Relaxed crystal structures

BiBrF2 (Aem2), relaxed in r2SCAN+rVV10:
{"group": "Aem2", "cell": {"a": 10.897, "b": 5.417, "c": 5.671}, "sites": [["Bi", "4c", 0.1475, 0.25, 0.275], ["F", "4a", 0, 0, -0.0278], ["F", "4c", 0.1809, 0.25, 0.6558], ["Br", "4c", 0.3801, 0.25, 0.1766]]}

BiBrF2 (P21/m), relaxed in r2SCAN+rVV10:
{"group": "P2_1/m", "cell": {"a": 5.954, "b": 3.897, "c": 6.726, "beta": 111.39}, "sites": [["Bi", "2e", 0.1831, 0.25, 0.3478], ["Br", "2e", 0.7217, 0.25, 0.9435], ["F", "2e", 0.0704, 0.25, 0.6472], ["F", "2e", 0.6097, 0.25, 0.4466]]}

Bi2BrF5 (Pm), relaxed in r2SCAN+rVV10:
{"group": "Pm", "cell": {"a": 5.773, "b": 3.819, "c": 6.284, "beta": 111.21}, "sites": [["Bi", "1a", 0.197, 0, 0.389], ["Bi", "1b", 0.8484, 0.5, 0.7402], ["Br", "1a", 0.6958, 0, 0.0199], ["F", "1b", 0.189, 0.5, 0.1316], ["F", "1a", 0.1144, 0, 0.73], ["F", "1a", 0.6415, 0, 0.5027], ["F", "1b", 0.9477, 0.5, 0.4186], ["F", "1b", 0.4114, 0.5, 0.6015]]}

SbBrF2 (Ama2), relaxed in r2SCAN+rVV10:
{"group": "Ama2", "cell": {"a": 7.263, "b": 11.24, "c": 4.204}, "sites": [["Sb", "4b", 0.25, 0.245, 0], ["Br", "4b", 0.25, 0.4417, 0.2893], ["F", "8c", 0.0685, 0.1819, 0.3085]]}

BiBrF2 (Pmmn), relaxed in r2SCAN+rVV10:
{"group": "Pmmn", "origin": 2, "cell": {"a": 3.814, "b": 7.102, "c": 6.068}, "sites": [["Bi", "2a", 0.25, 0.25, 0.0191], ["Br", "2b", 0.25, 0.75, 0.6332], ["F", "4e", 0.25, 0.5667, 0.1253]]}

Sb2BrClF4 (Pm), relaxed in r2SCAN+rVV10:
{"group": "Pm", "cell": {"a": 5.718, "b": 7.053, "c": 4.356, "beta": 93.23}, "sites": [["Sb", "1a", 0.02, 0, 0], ["Sb", "1b", 0.9727, 0.5, 0.4976], ["Br", "1a", 0.6219, 0, 0.2222], ["Cl", "1b", 0.3513, 0.5, 0.741], ["F", "2c", 0.1226, 0.1869, 0.3228], ["F", "2c", 0.8733, 0.3141, 0.8072]]}

Sb2BrClF4 (Pm), relaxed in r2SCAN:
{"group": "Pm", "cell": {"a": 5.886, "b": 7.147, "c": 4.522, "beta": 91.33}, "sites": [["Sb", "1a", 0.02, 0, 0], ["Sb", "1b", 0.9787, 0.5, 0.4981], ["Br", "1a", 0.6272, 0, 0.207], ["Cl", "1b", 0.3505, 0.5, 0.7008], ["F", "2c", 0.1166, 0.1851, 0.3033], ["F", "2c", 0.8856, 0.3157, 0.7977]]}

TeBr2F2 (Fmm2), relaxed in r2SCAN:
{"group": "Fmm2", "cell": {"a": 7.15, "b": 13.481, "c": 5.902}, "sites": [["Te", "4a", 0, 0, 0], ["Br", "8c", 0, 0.1568, 0.2245], ["F", "8d", 0.2684, 0, 0.0775]]}

PbTaBrF6 (Cm), relaxed in r2SCAN:
{"group": "Cm", "cell": {"a": 8.936, "b": 5.576, "c": 6.843, "beta": 90.81}, "sites": [["Pb", "2a", 0, 0, 0], ["Br", "2a", 0.6846, 0, -0.0012], ["Ta", "2a", 0.4371, 0, 0.4969], ["F", "2a", 0.2254, 0, 0.4861], ["F", "2a", 0.6466, 0, 0.5017], ["F", "4b", 0.4377, 0.242, 0.2967], ["F", "4b", 0.4338, 0.2413, 0.6969]]}

BiTaBrF7 (P1), relaxed in r2SCAN:
{"group": "P1", "cell": {"a": 5.51, "b": 5.507, "c": 7.314, "alpha": 113.04, "beta": 106.55, "gamma": 60.86}, "sites": [["Bi", "1a", 0, 0, 0], ["Br", "1a", 1.0756, 0.4421, 0.8587], ["Ta", "1a", 0.3383, 0.5998, 0.4499], ["F", "1a", 0.0797, 0.8404, 0.6521], ["F", "1a", 0.5417, 1.3258, 0.5859], ["F", "1a", 0.1019, 0.8918, 0.3019], ["F", "1a", 0.5727, 0.3797, 0.2441], ["F", "1a", 1.0908, 0.4135, 0.3063], ["F", "1a", 0.4186, 0.8612, 0.0386], ["F", "1a", 0.5411, 0.8214, 0.5876]]}

TaSbBrF7 (P1), relaxed in r2SCAN+rVV10:
{"group": "P1", "cell": {"a": 5.56, "b": 5.627, "c": 7.147, "alpha": 113.27, "beta": 110.08, "gamma": 59.83}, "sites": [["Sb", "1a", 0.03, 0.955, 0.993], ["Br", "1a", 0.1261, 0.4374, 0.864], ["Ta", "1a", 0.3674, 0.6034, 0.4698], ["F", "1a", 0.1027, 0.8566, 0.6683], ["F", "1a", 0.5726, 0.3483, 0.6287], ["F", "1a", 0.1272, 0.89, 0.3017], ["F", "1a", 0.6044, 0.3864, 0.2754], ["F", "1a", 0.1085, 0.4379, 0.3229], ["F", "1a", 0.4221, 0.8724, 0.0573], ["F", "1a", 0.5578, 0.8393, 0.6172]]}

BiTaBr2F6 (C2), relaxed in r2SCAN+rVV10:
{"group": "C2", "cell": {"a": 9.923, "b": 5.73, "c": 7.335, "beta": 117.45}, "sites": [["Bi", "2a", 0, 0, 0], ["Ta", "2b", 0, 0.654, 0.5], ["Br", "4c", 0.207, 0.6733, 0.1215], ["F", "4c", 0.0176, 0.9077, 0.3274], ["F", "4c", 0.0255, 0.4305, 0.335], ["F", "4c", 0.2131, 0.6794, 0.6643]]}

BiSbBr2F4 (P1), relaxed in r2SCAN+rVV10:
{"group": "P1", "cell": {"a": 5.95, "b": 4.08, "c": 6.718, "alpha": 88.71, "beta": 110.38, "gamma": 90.16}, "sites": [["Sb", "1a", 0.205, 0.34, 0.375], ["Bi", "1a", 0.841, 0.806, 0.685], ["Br", "1a", 0.7359, 0.2078, 0.9617], ["Br", "1a", 0.3, 0.7074, 0.0786], ["F", "1a", 0.094, 0.1979, 0.6666], ["F", "1a", 0.9525, 0.6778, 0.3702], ["F", "1a", 0.6248, 0.1867, 0.4671], ["F", "1a", 0.4036, 0.6671, 0.581]]}

Sb2IBrF4 (Pm), relaxed in r2SCAN+rVV10:
{"group": "Pm", "cell": {"a": 6.099, "b": 7.104, "c": 4.394, "beta": 92.75}, "sites": [["Sb", "1a", 0.02, 0, 0], ["Sb", "1b", 0.9894, 0.5, 0.4995], ["I", "1a", 0.6138, 0, 0.2401], ["Br", "1b", 0.3688, 0.5, 0.749], ["F", "2c", 0.1191, 0.1849, 0.3199], ["F", "2c", 0.8923, 0.3166, 0.8074]]}

SnBrF (Aem2), relaxed in r2SCAN:
{"group": "Aem2", "cell": {"a": 7.811, "b": 5.92, "c": 6.379}, "sites": [["Sn", "4c", 0.1797, 0.25, 0.3], ["F", "4a", 0, 0, -0.0606], ["Br", "4c", 0.3354, 0.25, 0.6829]]}
